Relaxed structures: Fm-3m KF(100) on P21/c La2Si2O7(011)

6 cells of KF(100) on 1 of La2Si2O7(011), with [001] along [100]; the film is strained by +2.8% and −0.3% in the plane and −0.2% along its normal. The learned potential PET-MAD placed the film on the substrate, for up to three pairs of terminations. DFT then relaxed up to 6 Å on each side of the interface, with the rest of the substrate held and the rest of the film rigid, and the same atoms of each slab alone.

The interface (42 F, 42 K, 24 La, 84 O and 24 Si atoms), relaxed in r2SCAN+rVV10:
216
Lattice="5.4243 0 0 -0.0936 15.7818 0 0 0 53.76" pbc="T T F"
La 4.159 8.813 7.385
La 4.361 2.788 7.59
O 2.598 10.458 7.602
O 1.254 2.454 7.818
O 0.51 7.665 8.044
O -0.059 10.707 7.961
O 4.003 0.796 8.203
La 3.93 12.674 8.594
Si 1.398 10.665 8.695
O 2.923 4.249 8.789
O 0.158 4.462 8.861
O 3.037 7.548 8.909
Si 1.486 3.535 8.993
Si 1.482 7.847 9.335
O 5.3 14.545 9.269
O 1.75 12.05 9.427
Si 4.056 15.571 9.451
O 2.789 14.564 9.584
O 1.398 9.43 9.765
La 4.201 5.778 10.236
O 1.453 2.929 10.536
O 0.997 6.945 10.568
O 4.534 12.316 10.681
O 4.272 0.711 10.799
La 1.281 13.653 11.175
O 3.96 10.018 11.755
Si 1.524 3.777 11.923
O 2.748 4.847 11.921
O 3.736 7.356 12.008
Si 4.138 11.605 12.068
O 0.158 4.639 12.202
Si 4.211 0.273 12.35
Si 3.972 8.756 12.745
O 2.79 12.223 12.734
O -0.082 15.005 12.7
O 2.753 15.262 12.776
La 1.401 6.818 12.9
O -0.044 11.924 13.064
O 1.871 2.879 13.214
O 4.497 1.539 13.305
O 5.337 8.669 13.64
O 2.748 8.839 13.848
La 4.075 3.812 14.039
La 1.358 0.878 14.198
La 4.066 13.662 14.472
La 1.349 10.728 14.631
O 2.677 5.701 14.823
O 0.087 5.87 15.03
O 0.927 13.001 15.365
O 3.553 11.661 15.457
O 0.044 2.616 15.606
La 4.023 7.722 15.771
O 2.634 2.317 15.937
Si 1.452 5.784 15.926
O 2.578 15.059 15.895
O -0.011 15.317 15.971
Si 1.214 14.267 16.32
O 5.299 9.881 16.428
Si 1.278 2.92 16.619
O 1.738 7.153 16.726
Si 3.943 10.743 16.722
O 2.71 9.691 16.831
O 1.448 4.509 16.927
La 4.108 0.986 17.411
O 1.217 13.835 17.883
O 0.888 2.108 17.954
O 4.537 7.585 17.997
O 4.113 11.64 18.068
La 1.317 8.707 18.539
O 3.976 5.184 19.023
O 2.715 0.002 19.119
O 3.686 2.54 19.225
Si 1.388 14.732 19.229
Si 4.147 6.773 19.332
O 0.031 15.594 19.523
Si 4.117 11.208 19.631
Si 3.973 3.909 20.025
O 2.79 7.377 20.014
O 5.342 10.158 19.979
O 2.753 10.415 20.056
La 1.401 1.971 20.18
O 5.38 7.077 20.344
O 1.778 13.814 20.494
O 4.404 12.474 20.585
O 5.337 3.823 20.92
O 2.748 3.993 21.128
La 3.982 14.747 21.319
La 1.264 11.813 21.478
La 4.066 8.816 21.752
La 1.349 5.881 21.911
O 2.677 0.854 22.103
O 0.087 1.024 22.31
O 0.927 8.154 22.646
O 3.553 6.814 22.737
O -0.049 13.551 22.886
La 4.023 2.875 23.051
Si 1.448 0.949 23.177
O 2.578 10.213 23.175
O 0.006 10.46 23.234
O 2.509 13.267 23.221
Si 1.219 9.415 23.612
O 5.27 5.037 23.742
O 1.678 2.358 23.903
Si 1.177 13.906 23.901
O 2.676 4.829 24.008
Si 3.903 5.893 24.006
O 1.381 15.497 24.206
La 4.07 11.927 24.674
O 1.142 8.993 25.204
O 0.713 13.255 25.286
O 4.394 2.797 25.422
O 3.948 6.725 25.404
La 1.296 3.847 25.712
O 2.519 11.021 26.219
O 3.432 13.684 26.235
Si 1.234 10.066 26.456
O 4.487 0.448 26.615
O -0.029 11.054 26.614
Si 3.989 2.04 26.782
Si 4.075 6.087 26.925
O 0.105 5.412 27.034
O 2.4 2.079 27.089
O 2.765 5.168 27.175
Si 3.921 14.797 27.262
La 1.497 12.851 27.364
La 1.471 7.113 27.95
O 1.423 9.288 27.861
O 4.931 2.519 28.015
O 3.99 7.278 28.014
O 5.217 14.353 28.139
O 2.661 15.029 28.275
La 0.966 0.772 28.445
F 1.885 12.576 30.084
K 4.633 12.559 30.204
K 1.861 4.567 30.28
F 1.891 1.926 30.439
F 1.647 7.215 30.351
K 1.847 9.991 30.368
K 4.442 2.462 30.611
K 4.382 7.507 30.567
F 5.181 15.738 30.644
F 4.591 4.935 30.744
F 4.549 10.095 30.741
K 2.507 15.022 30.844
F 4.539 12.776 33.011
F 1.877 4.73 33.122
K 1.801 7.376 33.129
K 1.842 12.596 33.135
K 1.869 2.132 33.172
F 4.574 2.176 33.212
K 4.584 4.839 33.236
F 4.515 7.457 33.228
F 1.837 10.022 33.158
K 4.55 10.078 33.214
K 4.745 15.362 33.224
F 1.992 15.249 33.282
F 1.912 2.156 35.822
K 4.624 2.156 35.822
K 1.896 4.786 35.822
F 4.608 4.786 35.822
F 1.881 7.417 35.822
K 4.593 7.417 35.822
K 1.865 10.047 35.822
F 4.577 10.047 35.822
F 1.849 12.677 35.822
K 4.561 12.677 35.822
K 1.834 15.308 35.822
F 4.546 15.308 35.822
K 1.912 2.156 38.455
F 4.624 2.156 38.455
F 1.896 4.786 38.455
K 4.608 4.786 38.455
K 1.881 7.417 38.455
F 4.593 7.417 38.455
F 1.865 10.047 38.455
K 4.577 10.047 38.455
K 1.849 12.677 38.455
F 4.561 12.677 38.455
F 1.834 15.308 38.455
K 4.546 15.308 38.455
F 1.912 2.156 41.088
K 4.624 2.156 41.088
K 1.896 4.786 41.088
F 4.608 4.786 41.088
F 1.881 7.417 41.088
K 4.593 7.417 41.088
K 1.865 10.047 41.088
F 4.577 10.047 41.088
F 1.849 12.677 41.088
K 4.561 12.677 41.088
K 1.834 15.308 41.088
F 4.546 15.308 41.088
K 1.922 2.163 43.724
F 4.621 2.16 43.735
F 1.894 4.79 43.735
K 4.618 4.794 43.724
K 1.891 7.424 43.724
F 4.59 7.421 43.735
F 1.862 10.051 43.735
K 4.587 10.054 43.724
K 1.859 12.685 43.724
F 4.559 12.681 43.735
F 1.831 15.311 43.735
K 4.556 15.315 43.724
F 1.91 2.154 46.338
F 4.606 4.785 46.338
F 1.879 7.415 46.338
F 4.575 10.045 46.338
F 1.848 12.676 46.338
F 4.544 15.306 46.338
K 4.623 2.156 46.359
K 1.896 4.786 46.359
K 4.592 7.416 46.359
K 1.865 10.046 46.359
K 4.561 12.677 46.359
K 1.833 15.307 46.359

The strained slab of Fm-3m KF(100) alone (42 F and 42 K atoms), relaxed in r2SCAN+rVV10:
84
Lattice="5.4243 0 0 -0.0936 15.7818 0 0 0 30.24" pbc="T T F"
F 1.919 2.168 7.234
K 4.631 2.168 7.216
K 1.904 4.798 7.216
F 4.615 4.798 7.234
F 1.887 7.428 7.234
K 4.6 7.429 7.216
K 1.872 10.059 7.216
F 4.584 10.059 7.234
F 1.856 12.689 7.234
K 4.569 12.689 7.216
K 1.841 15.32 7.216
F 4.553 15.319 7.234
F 4.631 2.168 9.846
F 1.903 4.799 9.846
F 4.599 7.429 9.846
F 1.872 10.059 9.846
F 4.568 12.69 9.846
F 1.84 15.32 9.846
K 1.92 2.168 9.854
K 4.616 4.798 9.854
K 1.888 7.429 9.854
K 4.585 10.059 9.854
K 1.857 12.689 9.854
K 4.554 15.32 9.854
F 1.92 2.168 12.487
K 4.632 2.168 12.487
K 1.904 4.798 12.487
F 4.616 4.798 12.487
F 1.889 7.429 12.487
K 4.601 7.429 12.487
K 1.873 10.059 12.487
F 4.585 10.059 12.487
F 1.857 12.689 12.487
K 4.569 12.689 12.487
K 1.842 15.319 12.487
F 4.554 15.319 12.487
K 1.92 2.168 15.12
F 4.632 2.168 15.12
F 1.904 4.798 15.12
K 4.616 4.798 15.12
K 1.889 7.429 15.12
F 4.601 7.429 15.12
F 1.873 10.059 15.12
K 4.585 10.059 15.12
K 1.857 12.689 15.12
F 4.569 12.689 15.12
F 1.842 15.319 15.12
K 4.554 15.319 15.12
F 1.92 2.168 17.753
K 4.632 2.168 17.753
K 1.904 4.798 17.753
F 4.616 4.798 17.753
F 1.889 7.429 17.753
K 4.601 7.429 17.753
K 1.873 10.059 17.753
F 4.585 10.059 17.753
F 1.857 12.689 17.753
K 4.569 12.689 17.753
K 1.842 15.319 17.753
F 4.554 15.319 17.753
K 1.93 2.175 20.389
F 4.629 2.172 20.401
F 1.902 4.802 20.401
K 4.626 4.806 20.389
K 1.899 7.436 20.389
F 4.598 7.433 20.401
F 1.87 10.063 20.401
K 4.595 10.066 20.389
K 1.867 12.696 20.389
F 4.567 12.693 20.401
F 1.839 15.323 20.401
K 4.564 15.327 20.389
F 1.918 2.166 23.003
K 4.631 2.168 23.024
K 1.904 4.798 23.024
F 4.614 4.797 23.003
F 1.887 7.427 23.003
K 4.6 7.428 23.024
K 1.873 10.058 23.024
F 4.583 10.057 23.003
F 1.855 12.688 23.003
K 4.569 12.689 23.024
K 1.841 15.319 23.024
F 4.552 15.318 23.003
